Relaxed surfaces of NbVO5 (Pnma)

Miller indices refer to the conventional cell with roughly a = 11.9 Å, b = 5.6 Å, c = 7.0 Å. A slab's termination, or an adsorbate's site, needn't be the most stable one. Unless it was free, the lattice is the bulk crystal's, which may come from another functional.

A (100) slab with CO added as an adsorbate (1 C, 8 Nb, 41 O and 8 V atoms), relaxed in r2SCAN with the first 28 atoms held:
58
Lattice="5.5565 6.98 0 -5.5565 6.98 0 0 0 27.7669" pbc="T T F"
O 1.389 3.419 6.3
O 1.389 10.399 6.3
V 1.389 3.845 7.812
V 1.389 10.825 7.812
O -2.721 4.787 8.169
O -0.058 4.787 8.169
O 2.836 4.787 8.169
O -0.058 11.767 8.169
O 1.389 2.399 8.842
O 1.389 9.379 8.842
Nb -1.389 5.658 9.243
Nb 4.167 5.658 9.243
O -0.047 0.068 9.533
O -2.731 7.048 9.533
O -0.047 7.048 9.533
O 2.826 7.048 9.533
Nb -4.167 8.054 10.201
Nb 1.389 8.054 10.201
O -1.389 4.687 10.805
O -1.389 11.667 10.805
O -0.01 2.267 11.262
O -2.769 9.247 11.262
O -0.01 9.247 11.262
O 2.788 9.247 11.262
V -1.389 3.106 11.692
V -1.389 10.086 11.692
O -4.167 6.942 11.919
O 1.389 6.942 11.919
O -1.371 3.464 13.341
O -1.406 10.445 13.345
V -4.113 6.598 13.574
V 1.443 6.634 13.591
O -2.676 5.842 13.971
O 2.872 5.852 13.991
O 0.123 12.665 14.043
O 0.115 5.723 14.064
O -4.172 8.187 14.446
O 1.399 8.186 14.498
Nb -1.356 4.572 15.047
Nb -1.38 11.551 15.054
O -2.878 3.62 15.629
O 2.659 3.666 15.709
O -0.048 10.418 15.731
O -0.013 3.478 15.755
Nb 1.434 2.182 16.005
Nb 1.43 9.18 16.079
O 4.296 5.865 16.446
O -1.377 5.838 16.465
O -2.675 8.336 16.966
O 2.899 8.297 16.985
O 0.225 1.258 17.176
O 0.198 8.138 17.151
V -1.326 7.313 17.445
V 4.287 7.331 17.444
C 1.444 10.531 18.22
O -1.451 6.939 18.97
O 4.182 6.93 18.963
O 1.447 11.146 19.157

A (100) slab (8 Nb, 40 O and 8 V atoms), relaxed in HSE06+D4 with the first 28 atoms held:
56
Lattice="5.5565 6.98 0 -5.5565 6.98 0 0 0 27.7669" pbc="T T F"
O 1.389 3.419 6.3
O 1.389 10.399 6.3
V 1.389 3.845 7.812
V 1.389 10.825 7.812
O -2.721 4.787 8.169
O -0.058 4.787 8.169
O 2.836 4.787 8.169
O -0.058 11.767 8.169
O 1.389 2.399 8.842
O 1.389 9.379 8.842
Nb -1.389 5.658 9.243
Nb 4.167 5.658 9.243
O -0.047 0.068 9.533
O -2.731 7.048 9.533
O -0.047 7.048 9.533
O 2.826 7.048 9.533
Nb -4.167 8.054 10.201
Nb 1.389 8.054 10.201
O -1.389 4.687 10.805
O -1.389 11.667 10.805
O -0.01 2.267 11.262
O -2.769 9.247 11.262
O -0.01 9.247 11.262
O 2.788 9.247 11.262
V -1.389 3.106 11.692
V -1.389 10.086 11.692
O -4.167 6.942 11.919
O 1.389 6.942 11.919
O -1.389 3.468 13.323
O -1.389 10.448 13.323
V -4.167 6.591 13.556
V 1.389 6.591 13.556
O -2.796 5.767 13.985
O 0.018 5.767 13.985
O 2.76 5.767 13.985
O 0.018 12.747 13.985
O -4.167 8.182 14.425
O 1.389 8.182 14.425
Nb -1.389 4.57 15.041
Nb -1.389 11.55 15.041
O -2.823 3.568 15.681
O 0.045 3.568 15.681
O 2.734 3.568 15.681
O 0.045 10.548 15.681
Nb 1.389 2.18 15.959
Nb 1.389 9.16 15.959
O -1.389 5.895 16.38
O 4.167 5.895 16.38
O 0.055 1.304 17.007
O -2.834 8.284 17.007
O 0.055 8.284 17.007
O 2.723 8.284 17.007
V -1.389 7.358 17.372
V 4.167 7.358 17.372
O -1.389 6.961 18.874
O 4.167 6.961 18.874

A (100) slab with CO added as an adsorbate (1 C, 8 Nb, 41 O and 8 V atoms), relaxed in HSE06+D4 with the first 28 atoms held:
58
Lattice="5.5565 6.98 0 -5.5565 6.98 0 0 0 27.7669" pbc="T T F"
O 1.389 3.419 6.3
O 1.389 10.399 6.3
V 1.389 3.845 7.812
V 1.389 10.825 7.812
O -2.721 4.787 8.169
O -0.058 4.787 8.169
O 2.836 4.787 8.169
O -0.058 11.767 8.169
O 1.389 2.399 8.842
O 1.389 9.379 8.842
Nb -1.389 5.658 9.243
Nb 4.167 5.658 9.243
O -0.047 0.068 9.533
O -2.731 7.048 9.533
O -0.047 7.048 9.533
O 2.826 7.048 9.533
Nb -4.167 8.054 10.201
Nb 1.389 8.054 10.201
O -1.389 4.687 10.805
O -1.389 11.667 10.805
O -0.01 2.267 11.262
O -2.769 9.247 11.262
O -0.01 9.247 11.262
O 2.788 9.247 11.262
V -1.389 3.106 11.692
V -1.389 10.086 11.692
O -4.167 6.942 11.919
O 1.389 6.942 11.919
O -1.373 3.474 13.319
O -1.408 10.453 13.321
V -4.161 6.59 13.555
V 1.397 6.626 13.57
O -2.781 5.779 13.981
O 0.032 5.787 14.006
O 2.773 5.798 13.998
O 0.032 12.738 13.986
O -4.172 8.183 14.422
O 1.393 8.187 14.462
Nb -1.371 4.575 15.025
Nb -1.401 11.552 15.026
O -2.807 3.552 15.633
O 0.017 10.509 15.641
O 0.047 3.564 15.678
O 2.72 3.588 15.688
Nb 1.395 2.181 15.955
Nb 1.396 9.185 16.013
O -1.422 5.858 16.408
O 4.23 5.866 16.4
O 0.08 1.309 17.027
O 0.063 8.222 17.011
O 2.76 8.236 16.987
O -2.814 8.285 16.986
V -1.394 7.333 17.376
V 4.201 7.336 17.375
C 1.416 10.594 18.144
O -1.415 6.961 18.888
O 4.187 6.95 18.884
O 1.438 11.271 19.031
